Relaxed crystal structures

SiAs4Te7 (P-3m1), relaxed in r2SCAN+D4:
{"group": "P-3m1", "cell": {"a": 4.053, "c": 23.206}, "sites": [["Si", "1a", 0, 0, 0], ["As", "2d", "1/3", "2/3", 0.1519], ["As", "2d", "1/3", "2/3", 0.4207], ["Te", "1b", 0, 0, 0.5], ["Te", "2c", 0, 0, 0.2199], ["Te", "2d", "1/3", "2/3", 0.6477], ["Te", "2d", "1/3", "2/3", 0.9296]]}

Y6PtTe5 (P-3m1), relaxed in r2SCAN+D4:
{"group": "P-3m1", "cell": {"a": 4.235, "c": 21.954}, "sites": [["Pt", "1a", 0, 0, 0], ["Te", "1b", 0, 0, 0.5], ["Y", "2c", 0, 0, 0.249], ["Y", "2d", "1/3", "2/3", 0.0669], ["Te", "2d", "1/3", "2/3", 0.8359], ["Te", "2d", "1/3", "2/3", 0.332], ["Y", "2d", "1/3", "2/3", 0.585]]}

Y6AuTe5 (P-3m1), relaxed in r2SCAN+D4:
{"group": "P-3m1", "cell": {"a": 4.255, "c": 21.867}, "sites": [["Au", "1a", 0, 0, 0], ["Te", "1b", 0, 0, 0.5], ["Y", "2c", 0, 0, 0.2492], ["Y", "2d", "1/3", "2/3", 0.0736], ["Te", "2d", "1/3", "2/3", 0.8351], ["Te", "2d", "1/3", "2/3", 0.3327], ["Y", "2d", "1/3", "2/3", 0.5836]]}

Y6GeTe5 (P-3m1), relaxed in r2SCAN+D4:
{"group": "P-3m1", "cell": {"a": 4.296, "c": 21.43}, "sites": [["Ge", "1a", 0, 0, 0], ["Te", "1b", 0, 0, 0.5], ["Y", "2c", 0, 0, 0.2493], ["Y", "2d", "1/3", "2/3", 0.0696], ["Te", "2d", "1/3", "2/3", 0.8366], ["Te", "2d", "1/3", "2/3", 0.3317], ["Y", "2d", "1/3", "2/3", 0.5863]]}

La6AuTe5 (P-3m1), relaxed in r2SCAN+D4:
{"group": "P-3m1", "cell": {"a": 4.502, "c": 22.813}, "sites": [["Au", "1a", 0, 0, 0], ["Te", "1b", 0, 0, 0.5], ["La", "2c", 0, 0, 0.2481], ["La", "2d", "1/3", "2/3", 0.0758], ["Te", "2d", "1/3", "2/3", 0.8359], ["Te", "2d", "1/3", "2/3", 0.3321], ["La", "2d", "1/3", "2/3", 0.5834]]}

La6GaTe5 (P-3m1), relaxed in r2SCAN+D4:
{"group": "P-3m1", "cell": {"a": 4.538, "c": 22.601}, "sites": [["Ga", "1a", 0, 0, 0], ["Te", "1b", 0, 0, 0.5], ["La", "2c", 0, 0, 0.2491], ["La", "2d", "1/3", "2/3", 0.0762], ["Te", "2d", "1/3", "2/3", 0.835], ["Te", "2d", "1/3", "2/3", 0.3325], ["La", "2d", "1/3", "2/3", 0.5836]]}

La6GaTe5 (P-3m1), relaxed in rev-vdW-DF2:
{"group": "P-3m1", "cell": {"a": 4.504, "c": 22.587}, "sites": [["Ga", "1a", 0, 0, 0], ["Te", "1b", 0, 0, 0.5], ["La", "2c", 0, 0, 0.249], ["La", "2d", "1/3", "2/3", 0.0777], ["Te", "2d", "1/3", "2/3", 0.8357], ["Te", "2d", "1/3", "2/3", 0.3323], ["La", "2d", "1/3", "2/3", 0.5838]]}

La6SiTe5 (P-3m1), relaxed in r2SCAN+D4:
{"group": "P-3m1", "cell": {"a": 4.532, "c": 22.577}, "sites": [["Si", "1a", 0, 0, 0], ["Te", "1b", 0, 0, 0.5], ["La", "2c", 0, 0, 0.2492], ["La", "2d", "1/3", "2/3", 0.0716], ["Te", "2d", "1/3", "2/3", 0.8361], ["Te", "2d", "1/3", "2/3", 0.3319], ["La", "2d", "1/3", "2/3", 0.585]]}

La6GeTe5 (P-3m1), relaxed in rev-vdW-DF2:
{"group": "P-3m1", "cell": {"a": 4.513, "c": 22.493}, "sites": [["Ge", "1a", 0, 0, 0], ["Te", "1b", 0, 0, 0.5], ["La", "2c", 0, 0, 0.2483], ["La", "2d", "1/3", "2/3", 0.0725], ["Te", "2d", "1/3", "2/3", 0.837], ["Te", "2d", "1/3", "2/3", 0.3314], ["La", "2d", "1/3", "2/3", 0.5855]]}

Ac6GeTe5 (P-3m1), relaxed in rev-vdW-DF2:
{"group": "P-3m1", "cell": {"a": 4.675, "c": 23.196}, "sites": [["Ge", "1a", 0, 0, 0], ["Te", "1b", 0, 0, 0.5], ["Ac", "2c", 0, 0, 0.2498], ["Ac", "2d", "1/3", "2/3", 0.0725], ["Te", "2d", "1/3", "2/3", 0.8353], ["Te", "2d", "1/3", "2/3", 0.3325], ["Ac", "2d", "1/3", "2/3", 0.5841]]}

La2Nd4SiTe5 (P-3m1), relaxed in rev-vdW-DF2:
{"group": "P-3m1", "cell": {"a": 4.463, "c": 22.049}, "sites": [["Si", "1a", 0, 0, 0], ["Te", "1b", 0, 0, 0.5], ["Nd", "2c", 0, 0, 0.252], ["La", "2d", "1/3", "2/3", 0.0739], ["Te", "2d", "1/3", "2/3", 0.8325], ["Te", "2d", "1/3", "2/3", 0.3342], ["Nd", "2d", "1/3", "2/3", 0.5836]]}

La3GeTe2 (P-3m1), relaxed in rev-vdW-DF2:
{"group": "P-3m1", "cell": {"a": 4.494, "c": 22.367}, "sites": [["Te", "1a", 0, 0, 0], ["Te", "1b", 0, 0, 0.5], ["La", "2c", 0, 0, 0.2376], ["La", "2d", "1/3", "2/3", 0.0902], ["Ge", "2d", "1/3", "2/3", 0.8347], ["Te", "2d", "1/3", "2/3", 0.3296], ["La", "2d", "1/3", "2/3", 0.5838]]}

La3GeTe2 (P-3m1), relaxed in r2SCAN+D4:
{"group": "P-3m1", "cell": {"a": 4.512, "c": 22.558}, "sites": [["Te", "1a", 0, 0, 0], ["Te", "1b", 0, 0, 0.5], ["La", "2c", 0, 0, 0.2369], ["La", "2d", "1/3", "2/3", 0.0906], ["Ge", "2d", "1/3", "2/3", 0.8345], ["Te", "2d", "1/3", "2/3", 0.3305], ["La", "2d", "1/3", "2/3", 0.5835]]}

La3GeTe2 (Fddd), relaxed in r2SCAN+D4:
{"group": "Fddd", "origin": 2, "cell": {"a": 9.116, "b": 12.836, "c": 27.123}, "sites": [["La", "16e", 0.3529, 0.125, 0.125], ["La", "32h", 0.1146, 0.3648, 0.2123], ["Ge", "16g", 0.125, 0.125, 0.0414], ["Te", "16g", 0.125, 0.125, 0.3774], ["Te", "16g", 0.125, 0.125, 0.5441]]}

La3GeTe2 (Immm), relaxed in r2SCAN+D4:
{"group": "Immm", "cell": {"a": 4.507, "b": 13.743, "c": 6.4}, "sites": [["Ge", "2a", 0, 0, 0], ["Te", "4g", 0, 0.3285, 0], ["La", "2c", 0.5, 0.5, 0], ["La", "4h", 0, 0.3493, 0.5]]}
